Relaxed structures: Cmce Ba5Sb4(100) on Fm-3m BaSe(100)

1 cell of Ba5Sb4(100) on 4 of BaSe(100), with [001] along [011]; the film is strained by +3.1% and +2.6% in the plane and −1.5% along its normal. The learned potential PET-MAD placed the film on the substrate, for up to three pairs of terminations. DFT then relaxed up to 6 Å on each side of the interface, with the rest of the substrate held and the rest of the film rigid, and the same atoms of each slab alone.

The interface (54 Ba, 24 Sb and 24 Se atoms), relaxed in r2SCAN+rVV10:
102
Lattice="9.3468 0 0 0 9.3468 0 0 0 57.6" pbc="T T F"
Se 0.002 0.005 6.922
Se 4.675 0.005 6.922
Ba 2.339 2.341 6.945
Ba 7.012 2.341 6.945
Se 0.002 4.679 6.922
Se 4.675 4.679 6.922
Ba 2.339 7.014 6.945
Ba 7.012 7.014 6.945
Ba 0.003 0.005 10.174
Ba 4.677 0.005 10.174
Se 2.338 2.343 10.18
Se 7.012 2.343 10.18
Ba 0.003 4.679 10.174
Ba 4.677 4.679 10.174
Se 2.338 7.017 10.18
Se 7.012 7.017 10.18
Se 0 0 13.495
Se 4.673 0 13.495
Ba 2.337 2.337 13.495
Ba 7.01 2.337 13.495
Se 0 4.673 13.495
Se 4.673 4.673 13.495
Ba 2.337 7.01 13.495
Ba 7.01 7.01 13.495
Ba 0 0 16.799
Ba 4.673 0 16.799
Se 2.337 2.337 16.799
Se 7.01 2.337 16.799
Ba 0 4.673 16.799
Ba 4.673 4.673 16.799
Se 2.337 7.01 16.799
Se 7.01 7.01 16.799
Se 9.34 4.665 20.047
Se 4.666 9.339 20.047
Ba 2.331 2.33 20.126
Ba 7.002 2.331 20.123
Se 4.67 4.669 20.113
Ba 2.332 7 20.125
Ba 7.009 7.007 20.123
Se 9.344 9.343 20.113
Ba 4.672 4.667 23.281
Ba 9.338 9.338 23.281
Ba 9.332 4.654 23.376
Ba 4.659 9.331 23.376
Se 2.303 2.302 23.472
Se 6.965 2.342 23.464
Se 2.344 6.962 23.471
Se 7.031 7.028 23.464
Sb 9.288 4.607 26.644
Sb 4.623 9.277 26.644
Ba 1.798 1.785 27.091
Ba 6.463 2.766 27.1
Ba 2.779 6.449 27.078
Ba 7.463 7.447 27.087
Sb 8.276 0.952 29.695
Sb 3.602 3.572 29.698
Sb 5.643 5.623 29.693
Sb 0.97 8.248 29.696
Ba 9.297 4.603 29.91
Ba 4.621 9.265 29.907
Ba 1.492 1.518 32.353
Ba 6.16 2.997 32.354
Ba 3.084 6.197 32.356
Ba 7.752 7.681 32.357
Sb 9.297 4.599 33.283
Sb 4.622 9.271 33.284
Sb 4.623 4.599 35.084
Sb 9.294 9.272 35.089
Ba 3.082 1.526 36.01
Ba 7.749 3.007 36.013
Ba 1.498 6.193 36.017
Ba 6.161 7.671 36.016
Sb 5.648 0.965 38.572
Sb 0.998 3.575 38.576
Ba 4.623 4.598 38.574
Sb 8.246 5.623 38.573
Sb 3.594 8.231 38.572
Ba 9.296 9.273 38.574
Ba 3.084 1.524 41.133
Ba 7.752 3.008 41.134
Ba 1.492 6.192 41.13
Ba 6.16 7.671 41.131
Sb 4.622 4.598 42.062
Sb 9.297 9.273 42.06
Sb 9.294 4.599 43.866
Sb 4.623 9.272 43.861
Ba 1.498 1.519 44.794
Ba 6.161 2.998 44.793
Ba 3.082 6.199 44.787
Ba 7.749 7.681 44.79
Ba 9.293 4.597 47.292
Ba 4.623 9.272 47.295
Sb 8.271 0.958 47.407
Sb 3.596 3.571 47.402
Sb 5.651 5.626 47.405
Sb 0.977 8.241 47.407
Ba 1.714 1.694 49.849
Ba 6.383 2.836 49.846
Ba 7.53 7.507 49.847
Ba 2.857 6.363 49.852
Sb 9.292 4.599 50.719
Sb 4.619 9.272 50.718

The strained slab of Cmce Ba5Sb4(100) alone (30 Ba and 24 Sb atoms), relaxed in r2SCAN+rVV10:
54
Lattice="9.3468 0 0 0 9.3468 0 0 0 38.4" pbc="T T F"
Sb 9.288 4.591 7.085
Sb 4.615 9.264 7.084
Ba 1.69 1.667 7.872
Ba 6.364 2.842 7.872
Ba 2.867 6.338 7.87
Ba 7.541 7.516 7.871
Sb 8.264 0.945 10.371
Sb 3.59 3.563 10.372
Sb 5.641 5.617 10.37
Sb 0.967 8.237 10.37
Ba 9.288 4.591 10.465
Ba 4.615 9.263 10.462
Ba 1.486 1.51 12.98
Ba 6.154 2.989 12.98
Ba 3.078 6.189 12.983
Ba 7.746 7.673 12.983
Sb 9.291 4.591 13.909
Sb 4.616 9.263 13.911
Sb 4.617 4.591 15.711
Sb 9.288 9.264 15.715
Ba 3.076 1.518 16.637
Ba 7.743 2.999 16.639
Ba 1.492 6.185 16.644
Ba 6.155 7.663 16.642
Sb 5.642 0.957 19.199
Sb 0.992 3.567 19.203
Ba 4.617 4.59 19.2
Sb 8.24 5.615 19.2
Sb 3.588 8.223 19.199
Ba 9.29 9.265 19.2
Ba 3.078 1.516 21.76
Ba 7.746 3 21.76
Ba 1.486 6.184 21.757
Ba 6.154 7.663 21.758
Sb 4.616 4.59 22.688
Sb 9.291 9.265 22.686
Sb 9.288 4.591 24.492
Sb 4.617 9.264 24.488
Ba 1.492 1.511 25.421
Ba 6.155 2.99 25.419
Ba 3.076 6.191 25.414
Ba 7.743 7.673 25.416
Ba 9.287 4.589 27.919
Ba 4.617 9.264 27.922
Sb 8.265 0.95 28.034
Sb 3.59 3.563 28.028
Sb 5.644 5.618 28.032
Sb 0.971 8.233 28.034
Ba 1.708 1.686 30.475
Ba 6.377 2.828 30.472
Ba 2.851 6.355 30.478
Ba 7.524 7.499 30.473
Sb 9.286 4.591 31.346
Sb 4.613 9.264 31.344
